Relaxed surfaces of Cs2GePb (I41/a)

Miller indices refer to the conventional cell with roughly a = 12.0 Å, c = 19.6 Å. A slab's termination, or an adsorbate's site, needn't be the most stable one. Unless it was free, the lattice is the bulk crystal's, which may come from another functional.

A (101) slab (32 Cs, 16 Ge and 16 Pb atoms), relaxed in r2SCAN with the first 38 atoms held:
64
Lattice="11.9727 0 0 -5.9864 11.4471 0 0 0 36.4927" pbc="T T F"
Pb -0.718 6.656 12.455
Cs 4.731 1.958 13.113
Pb 1.369 8.886 13.06
Pb 10.604 0.458 13.228
Cs 7.241 7.386 13.175
Pb 0.718 2.688 13.832
Cs 8.774 3.936 14.236
Pb -4.618 11.155 14.452
Ge 5.297 4.988 15.57
Cs 7.241 0.284 15.84
Cs -1.677 8.675 15.84
Cs 4.309 8.771 15.9
Cs 1.6 5.935 15.958
Pb 11.255 1.256 16.166
Ge 7.077 6.315 16.854
Cs 3.198 2.181 17.095
Ge 6.676 3.847 17.429
Ge 4.896 5.594 18.03
Cs -1.6 4.623 18.098
Cs -4.386 9.907 18.395
Ge 1.091 8.936 18.463
Ge -0.69 10.683 19.064
Cs 8.774 0.901 19.397
Ge -1.091 8.215 19.638
Pb 0.718 1.826 20.327
Cs 4.386 8.594 20.534
Cs 1.677 5.759 20.593
Cs 4.731 2.799 20.652
Cs 7.664 5.855 20.652
Ge 0.69 9.542 20.923
Pb -1.369 3.375 22.041
Cs -2.788 10.594 22.257
Pb 11.255 0.395 22.66
Pb 1.369 2.624 23.265
Cs -1.255 7.143 23.318
Cs 7.241 1.125 23.38
Pb 4.618 5.644 23.433
Pb 6.704 7.874 24.037
Cs 3.658 5.397 7.075
Ge 6.924 4.106 8.375
Cs -2.955 7.082 8.983
Cs 7.053 0.587 9.72
Ge 4.837 3.474 9.719
Ge 5.703 5.904 9.777
Pb 0.749 7.978 10.11
Cs -1.428 3.545 10.385
Cs 4.377 9.222 10.449
Cs 2.049 0.712 10.616
Ge 6.983 4.094 10.964
Pb -1.361 9.593 11.766
Cs 3.098 5.423 12.236
Cs 2.888 9.107 24.257
Pb 7.347 4.937 24.726
Ge -0.996 10.436 25.529
Cs 9.923 2.371 25.877
Cs 1.609 5.308 26.043
Cs -4.558 10.985 26.108
Pb 5.237 6.552 26.383
Ge 0.283 8.626 26.716
Cs 4.92 2.495 26.772
Ge 1.149 11.056 26.774
Cs -3.031 7.448 27.51
Ge -0.938 10.423 28.118
Cs 2.328 9.133 29.418

A (101) slab (32 Cs, 16 Ge and 16 Pb atoms), relaxed in r2SCAN with the first 38 atoms held:
64
Lattice="11.9727 0 0 -5.9864 11.4471 0 0 0 36.7283" pbc="T T F"
Ge 6.676 10.108 12.444
Ge 10.882 0.408 13.045
Cs -1.6 10.884 13.113
Cs 1.6 4.721 13.41
Ge 7.077 3.75 13.478
Ge 5.297 5.497 14.079
Cs -3.198 7.163 14.413
Ge 4.896 3.029 14.654
Pb 0.718 8.088 15.342
Cs -1.6 3.409 15.55
Cs 7.664 0.573 15.609
Cs 1.677 0.669 15.668
Cs 4.731 9.06 15.668
Ge 6.676 4.356 15.939
Pb -1.369 9.636 17.056
Cs 3.198 5.408 17.272
Pb -0.718 6.656 17.676
Cs 4.731 1.958 18.333
Pb 1.369 8.886 18.28
Pb 10.604 0.458 18.449
Cs 7.241 7.386 18.395
Pb 0.718 2.688 19.053
Cs 8.774 3.936 19.456
Pb -4.618 11.155 19.672
Ge 5.297 4.988 20.79
Cs 7.241 0.284 21.061
Cs -1.677 8.675 21.061
Cs 4.309 8.771 21.12
Cs 1.6 5.935 21.179
Pb 11.255 1.256 21.386
Ge 7.077 6.315 22.075
Cs 3.198 2.181 22.316
Ge 6.676 3.847 22.649
Cs -1.6 4.623 23.318
Ge 4.896 5.594 23.25
Cs -4.386 9.907 23.615
Ge 1.091 8.936 23.683
Ge -0.69 10.683 24.284
Cs 0.244 2.616 7.965
Pb -1.541 6.324 8.495
Pb 0.455 8.636 8.694
Cs -3.275 9.944 9.179
Pb 1.291 5.875 9.699
Cs 7.842 0.392 10.347
Ge 5.379 11.283 10.566
Cs 6.933 6.73 10.813
Cs 4.174 3.304 11.065
Cs -1.765 3.589 11.369
Pb -0.791 7.466 11.358
Ge 1.13 1.141 11.903
Cs 3.203 8.415 11.987
Cs 8.77 0.929 24.741
Ge -1.13 8.203 24.825
Pb 0.791 1.878 25.371
Cs 1.765 5.756 25.359
Cs 7.798 6.04 25.663
Cs 5.04 2.614 25.916
Ge 0.608 9.508 26.163
Cs 4.131 8.952 26.382
Pb -1.291 3.469 27.03
Cs -2.711 10.847 27.549
Pb 11.517 0.708 28.034
Pb 1.541 3.02 28.233
Cs -0.244 6.728 28.763

A (100) slab (32 Cs, 16 Ge and 16 Pb atoms), relaxed in r2SCAN with the first 24 atoms held:
64
Lattice="11.9727 0 0 0 19.514 0 0 0 27.242" pbc="T T F"
Ge 10.882 0.902 12.078
Ge 4.896 3.977 12.078
Pb 1.369 10.865 12.106
Pb 7.355 13.527 12.106
Ge 6.676 5.78 12.479
Ge 0.69 18.612 12.479
Cs 4.386 0.11 12.643
Cs 10.373 4.769 12.643
Pb 11.255 8.649 12.757
Pb 5.269 15.744 12.757
Cs 7.241 9.647 12.988
Cs 1.255 14.745 12.988
Cs 3.198 7.374 13.066
Cs 9.185 17.018 13.066
Cs 7.664 2.383 14.176
Cs 1.677 2.496 14.176
Cs 10.295 12.14 14.587
Cs 4.309 12.253 14.587
Cs 8.774 7.261 15.697
Cs 2.788 17.131 15.697
Cs 4.731 4.988 15.775
Cs 10.718 19.404 15.775
Pb 0.718 5.987 16.006
Pb 6.704 18.406 16.006
Cs 1.628 12.096 8.426
Cs 7.614 12.297 8.426
Cs 10.403 2.344 8.758
Cs 4.416 2.535 8.758
Cs 8.797 7.243 9.652
Cs 4.452 9.235 9.681
Cs 10.439 15.157 9.681
Cs 2.811 17.149 9.652
Pb 0.631 8.66 9.97
Pb 6.618 15.732 9.97
Ge 5.377 5.724 10.244
Ge 11.364 18.668 10.244
Cs 1.734 4.943 10.316
Cs 7.721 19.449 10.316
Pb 10.568 10.929 10.646
Pb 4.582 13.463 10.646
Ge 1.134 0.964 10.732
Ge 7.121 3.914 10.732
Ge 4.922 8.88 16.022
Ge 10.908 15.512 16.022
Cs 1.259 9.974 16.417
Cs 7.245 14.419 16.417
Ge 6.918 10.402 16.48
Ge 0.931 13.991 16.48
Pb 4.529 1.071 16.673
Pb 10.515 3.808 16.673
Ge 4.865 10.548 18.015
Ge 10.851 13.844 18.015
Pb 7.24 1.144 18.097
Pb 1.254 3.735 18.097
Ge 6.374 8.468 18.09
Ge 0.387 15.925 18.09
Pb 11.25 6.115 18.662
Pb 5.264 18.278 18.662
Cs 3.097 7.323 19.137
Cs 9.084 17.07 19.137
Cs 1.751 0.122 19.445
Cs 7.738 4.756 19.445
Cs 8.708 10.903 19.445
Cs 2.722 13.489 19.445

A (112) slab (32 Cs, 16 Ge and 16 Pb atoms), relaxed in r2SCAN with the first 20 atoms held:
64
Lattice="12.9179 0 0 0 16.932 0 0 0 28.9439" pbc="T T F"
Cs 8.859 7.391 12.317
Pb 6.994 14.174 12.349
Ge 6.315 4.517 12.817
Cs 11.384 3.989 12.875
Cs 5.091 8.222 13.019
Pb 12.788 8.006 13.115
Cs 7.829 1.075 13.504
Cs 1.095 11.914 13.649
Cs 3.762 2.019 14.216
Cs 10.386 14.718 14.359
Cs 3.442 14.913 14.584
Cs 10.067 10.68 14.728
Cs 12.734 0.785 15.295
Cs 5.999 11.624 15.44
Pb 1.04 4.693 15.829
Cs 8.738 4.477 15.925
Ge 7.514 8.182 16.127
Cs 2.444 8.71 16.069
Cs 4.97 5.308 16.627
Pb 6.834 15.457 16.595
Cs 9.075 7.137 8.516
Cs 3.126 4.772 8.555
Cs 5.046 9.539 8.995
Cs 11.486 2.879 9.156
Pb 6.36 13.251 9.41
Cs 1.589 12.847 9.455
Cs 8.146 0.255 9.618
Ge 12.912 16.549 9.74
Cs 10.404 13.578 10.154
Pb 12.504 6.75 10.25
Cs 3.755 16.474 10.308
Ge 6.101 5.59 10.485
Pb 11.797 9.74 10.664
Ge 5.663 3.067 10.785
Pb 1.813 8.802 10.829
Ge 8.048 3.99 10.95
Pb 7.515 11.232 11.506
Ge 0.785 1.231 11.613
Ge 11.349 0.216 11.713
Pb 4.606 12.318 11.794
Ge 0.467 15.636 12.089
Cs 2.544 5.09 12.308
Cs 11.284 7.609 16.636
Ge 0.443 13.995 16.855
Pb 9.223 0.381 17.15
Ge 2.48 12.483 17.231
Ge 0.125 11.468 17.331
Pb 6.314 1.467 17.438
Ge 5.78 8.709 17.994
Pb 12.016 3.897 18.115
Ge 8.166 9.632 18.159
Pb 2.032 2.959 18.28
Ge 7.727 7.109 18.459
Cs 10.073 13.157 18.636
Pb 1.325 5.949 18.694
Cs 3.425 16.052 18.79
Ge 0.916 13.082 19.203
Cs 5.682 12.444 19.326
Pb 7.469 16.38 19.534
Cs 12.24 16.784 19.489
Cs 2.343 9.82 19.788
Cs 8.782 3.16 19.948
Cs 4.753 5.562 20.428
Cs 10.703 7.927 20.389

A (001) slab (32 Cs, 16 Ge and 16 Pb atoms), relaxed in r2SCAN:
64
Lattice="11.9727 0 0 0 11.9727 0 0 0 35.7809" pbc="T T F"
Cs 2.027 2.759 8.047
Cs 9.946 9.214 8.047
Pb 10.653 0.835 9.271
Pb 1.32 11.137 9.271
Ge 4.947 5.279 9.892
Ge 7.026 6.694 9.892
Cs 10.059 4.587 10.374
Cs 1.914 7.386 10.374
Cs 5.099 1.763 10.841
Cs 6.874 10.21 10.841
Pb 0.766 1.336 11.504
Pb 11.207 10.637 11.504
Ge 6.69 4.922 11.752
Ge 5.283 7.051 11.752
Cs 8.817 1.654 12.977
Cs 3.156 10.318 12.977
Cs 3.146 4.303 13.069
Cs 8.827 7.67 13.069
Pb 11.244 4.622 14.296
Pb 0.728 7.35 14.296
Ge 5.301 1.094 14.574
Ge 6.672 10.879 14.574
Cs 7.252 4.403 15.398
Cs 4.72 7.569 15.398
Cs 1.592 1.279 15.52
Cs 10.38 10.693 15.52
Ge 7.079 0.69 16.373
Ge 4.893 11.283 16.373
Pb 1.365 5.269 16.515
Pb 10.608 6.704 16.515
Cs 10.294 2.802 17.831
Cs 1.678 9.17 17.831
Cs 4.308 2.802 17.95
Cs 7.665 9.17 17.95
Pb 7.351 5.269 19.266
Pb 4.622 6.704 19.266
Ge 1.093 0.69 19.408
Ge 10.88 11.283 19.408
Cs 7.579 1.279 20.261
Cs 4.394 10.693 20.261
Cs 1.266 4.403 20.383
Cs 10.707 7.569 20.383
Ge 11.287 1.094 21.207
Ge 0.686 10.879 21.207
Pb 5.258 4.622 21.485
Pb 6.715 7.35 21.485
Cs 9.132 4.303 22.712
Cs 2.84 7.67 22.712
Cs 2.831 1.654 22.804
Cs 9.142 10.318 22.804
Ge 0.703 4.922 24.029
Ge 11.269 7.051 24.029
Pb 6.752 1.336 24.277
Pb 5.22 10.637 24.277
Cs 11.085 1.763 24.94
Cs 0.887 10.21 24.94
Cs 4.072 4.587 25.407
Cs 7.9 7.386 25.407
Ge 10.933 5.279 25.888
Ge 1.04 6.694 25.888
Pb 4.667 0.835 26.51
Pb 7.306 11.137 26.51
Cs 8.013 2.759 27.734
Cs 3.959 9.214 27.734
